Relaxed surfaces of Al2Hf5N3 (R-3m)

Miller indices refer to the conventional cell with roughly a = 3.2 Å, c = 50.8 Å. A slab's termination, or an adsorbate's site, needn't be the most stable one. Unless it was free, the lattice is the bulk crystal's, which may come from another functional.

A (01-12) slab (8 Al, 20 Hf and 12 N atoms), relaxed in r2SCAN:
40
Lattice="3.1755 0 0 0 17.0403 0 0 0 27.6166" pbc="T T F"
Al 0 4.808 7.875
Hf 1.588 2.414 8.314
Hf 1.588 7.074 8.782
N 0 0.993 8.864
N 0 8.327 9.629
Hf 1.588 16.798 9.801
Al 1.588 4.577 10.308
N 0 15.323 10.46
Hf 1.588 9.37 10.764
Hf 0 2.243 10.897
Hf 1.588 14.008 11.28
Hf 0 6.75 11.398
N 1.588 0.767 11.653
Al 0 11.587 11.952
N 1.588 7.959 12.434
Hf 0 16.462 12.5
Al 0 4.282 12.949
N 1.588 15.034 13.16
Hf 0 9.096 13.514
Hf 1.588 1.918 13.581
Hf 0 13.643 14.036
Hf 1.588 6.465 14.103
N 0 0.526 14.457
Al 1.588 11.278 14.668
Hf 1.588 16.14 15.117
N 0 7.601 15.183
Al 1.588 3.974 15.665
N 0 14.793 15.964
Hf 1.588 8.811 16.219
Hf 0 1.553 16.337
Hf 1.588 13.318 16.719
Hf 0 6.191 16.853
N 1.588 0.238 17.157
Al 0 10.984 17.308
Hf 0 15.803 17.816
N 1.588 7.233 17.987
Hf 0 8.487 18.834
N 1.588 14.568 18.752
Hf 0 13.147 19.303
Al 1.588 10.753 19.741

A (01-15) slab (16 Al, 40 Hf and 24 N atoms), relaxed in r2SCAN:
80
Lattice="3.1755 0 0 0 35.1009 0 0 0 25.715" pbc="T T F"
N 0 26.161 7.821
Hf 1.588 2.153 7.901
Al 0 4.573 7.895
Hf 0 19.648 7.865
Al 1.588 22.051 7.879
N 0 0.669 8.226
N 1.588 18.163 8.204
Hf 1.588 27.03 8.73
Hf 0 24.379 8.845
Hf 0 9.456 8.86
Hf 1.588 6.829 8.999
Hf 0 16.81 8.952
Hf 1.588 34.405 8.961
N 1.588 15.258 9.406
N 0 32.85 9.398
Hf 0 13.842 10.029
Hf 1.588 31.434 10.006
N 1.588 25.304 10.123
Al 1.588 4.046 10.22
N 0 7.766 10.244
Al 0 21.548 10.204
Hf 0 1.615 10.413
Al 1.588 11.381 10.409
Hf 1.588 19.14 10.381
Al 0 28.985 10.356
N 1.588 0.023 10.944
N 0 17.549 10.922
Hf 0 26.252 11.436
Hf 1.588 8.696 11.484
Hf 0 6.023 11.636
Hf 1.588 16.095 11.58
Hf 1.588 23.545 11.568
Hf 0 33.669 11.583
N 0 14.593 12.038
N 1.588 32.157 12.027
Hf 1.588 13.098 12.729
Al 1.588 20.849 12.735
Hf 0 30.645 12.696
Al 0 3.311 12.769
N 0 24.523 12.799
N 1.588 6.987 12.916
Al 1.588 28.198 12.946
Hf 1.588 0.865 13.019
Al 0 10.661 12.98
Hf 0 18.412 12.986
N 1.588 16.917 13.677
N 0 34.454 13.688
Hf 0 7.965 14.147
Hf 0 15.415 14.135
Hf 1.588 25.486 14.079
Hf 1.588 32.941 14.132
Hf 0 22.814 14.231
Hf 1.588 5.258 14.279
N 1.588 13.961 14.793
N 0 31.487 14.771
Hf 0 12.37 15.334
Al 0 20.129 15.306
Hf 1.588 29.895 15.302
Al 1.588 2.525 15.36
Al 1.588 9.962 15.511
N 1.588 23.743 15.471
Al 0 27.464 15.495
N 0 6.206 15.592
Hf 0 0.075 15.709
Hf 1.588 17.668 15.686
N 0 16.252 16.309
N 1.588 33.761 16.317
Hf 0 24.681 16.716
Hf 1.588 14.7 16.763
Hf 0 32.206 16.754
Hf 1.588 7.131 16.87
Hf 1.588 22.054 16.855
Hf 0 4.48 16.985
N 0 13.346 17.511
N 1.588 30.841 17.489
Al 0 9.459 17.836
Hf 1.588 11.862 17.85
Al 1.588 26.936 17.82
Hf 0 29.357 17.814
N 1.588 5.349 17.894

A (10-11) slab (8 Al, 20 Hf and 12 N atoms), relaxed in r2SCAN with the first 18 atoms held:
40
Lattice="3.1755 0 0 -1.5877 16.9662 0 0 0 28.222" pbc="T T F"
N 1.588 8.706 11.884
N 1.588 1.526 12.272
Hf 0 14.579 12.484
Hf 0 10.033 12.73
Al 0 5.188 12.992
Hf 0 0.297 13.257
Al 1.588 12.373 13.521
Hf 1.588 7.527 13.783
Hf 1.588 2.981 14.029
N 0 16.035 14.241
N 0 8.855 14.63
N 0 1.674 15.018
Hf 1.588 14.728 15.23
Hf 1.588 10.182 15.476
Al 1.588 5.336 15.738
Hf 1.588 0.446 16.003
Al 0 12.522 16.267
Hf 0 7.676 16.53
Al 0 4.88 7.873
Hf 1.588 7.251 8.412
Hf 1.588 2.603 8.699
N 0 8.626 9.03
N 0 1.289 9.478
Hf 1.588 9.814 9.998
Al 1.588 5.044 10.322
Hf 1.588 0.213 10.586
Al 0 12.182 10.898
Hf 0 7.361 11.05
Hf 0 2.844 11.288
N 1.588 15.885 11.515
Hf 0 3.039 16.754
N 1.588 16.193 16.984
N 1.588 8.888 17.468
N 1.588 1.886 17.799
Hf 0 14.867 17.995
Hf 0 10.256 18.115
Hf 0 0.539 18.672
Al 1.588 12.562 18.817
N 0 16.429 19.804
Hf 1.588 15.148 20.511

A (01-18) slab (10 Al, 25 Hf and 15 N atoms), relaxed in r2SCAN with the first 18 atoms held:
50
Lattice="3.1755 0 0 0 18.4605 0 0 0 27.0789" pbc="T T F"
N 0 0.491 11.373
Hf 0 9.721 11.373
N 1.588 8.182 11.706
Al 1.588 4.134 11.951
Hf 0 6.571 12.008
Hf 0 17.049 12.547
Hf 1.588 1.301 12.723
Hf 1.588 11.778 13.263
Al 0 14.215 13.319
N 0 10.167 13.564
Hf 1.588 8.628 13.897
N 1.588 17.859 13.897
N 0 7.09 14.23
Al 0 3.041 14.475
Hf 1.588 5.479 14.531
Hf 1.588 15.956 15.071
Hf 0 0.208 15.246
Hf 0 10.685 15.786
Hf 0 0.89 7.522
Hf 1.588 3.448 7.688
Hf 1.588 13.841 8.313
N 0 12.329 8.428
Al 0 16.298 8.405
N 1.588 1.597 8.87
Hf 1.588 10.851 8.933
N 0 9.246 9.116
Al 0 5.22 9.472
Hf 1.588 7.743 9.525
Hf 1.588 18.157 10.002
Hf 0 2.402 10.194
Hf 0 12.871 10.75
Al 1.588 15.32 10.814
N 1.588 11.255 11.029
Al 1.588 13.142 15.88
N 1.588 9.096 16.088
Hf 0 7.578 16.383
N 0 16.746 16.473
N 1.588 6.029 16.748
Al 1.588 2.019 16.848
Hf 0 4.406 17.054
Hf 0 14.884 17.841
Hf 1.588 17.543 17.831
Hf 1.588 9.511 18.263
Al 0 11.989 18.299
N 0 8.054 18.676
N 1.588 15.751 18.75
Hf 1.588 6.466 18.836
Al 0 1.204 19.09
N 0 5.016 19.368
Hf 1.588 3.525 19.483
